Relaxed crystal structures

Li6CuB4O10 (P-1), relaxed in r2SCAN+U:
{"group": "P-1", "cell": {"a": 3.283, "b": 6.672, "c": 9.247, "alpha": 78.71, "beta": 90.09, "gamma": 86.66}, "sites": [["Li", "2i", 0.0281, 0.4792, 0.3554], ["Li", "2i", 0.4334, 0.7905, 0.5311], ["Li", "2i", 0.4811, 0.6531, 0.1252], ["Cu", "1a", 0, 0, 0], ["B", "2i", 0.1254, 0.1491, 0.6849], ["B", "2i", 0.3827, 0.7791, 0.7888], ["O", "2i", 0.0282, 0.2024, 0.8156], ["O", "2i", 0.0548, 0.2808, 0.5544], ["O", "2i", 0.3259, 0.9599, 0.6758], ["O", "2i", 0.3412, 0.7895, 0.9314], ["O", "2i", 0.4725, 0.6078, 0.733]]}

Cu2MgHfO4 (C2/m), relaxed in r2SCAN+U:
{"group": "C2/m", "cell": {"a": 11.648, "b": 3.197, "c": 5.456, "beta": 99.71}, "sites": [["Hf", "2a", 0, 0, 0], ["Mg", "2d", 0, 0.5, 0.5], ["Cu", "4i", 0.2466, 0, 0.7524], ["O", "4i", 0.087, 0, 0.7012], ["O", "4i", 0.5917, 0, 0.1922]]}

LuCuO2 (R-3m), relaxed in r2SCAN+U:
{"group": "R-3m", "cell": {"a": 3.419, "c": 17.202}, "sites": [["Cu", "3a", 0, 0, 0], ["Lu", "3b", 0, 0, 0.5], ["O", "6c", 0, 0, 0.1065]]}

CuBO2 (I-42d), relaxed in r2SCAN+U:
{"group": "I-42d", "cell": {"a": 4.346, "c": 6.82}, "sites": [["B", "4a", 0, 0, 0], ["Cu", "4b", 0, 0, 0.5], ["O", "8d", 0.1289, 0.25, 0.125]]}

TmCuO2 (R-3m), relaxed in r2SCAN+U:
{"group": "R-3m", "cell": {"a": 3.435, "c": 17.131}, "sites": [["Cu", "3a", 0, 0, 0], ["Tm", "3b", 0, 0, 0.5], ["O", "6c", 0, 0, 0.1068]]}
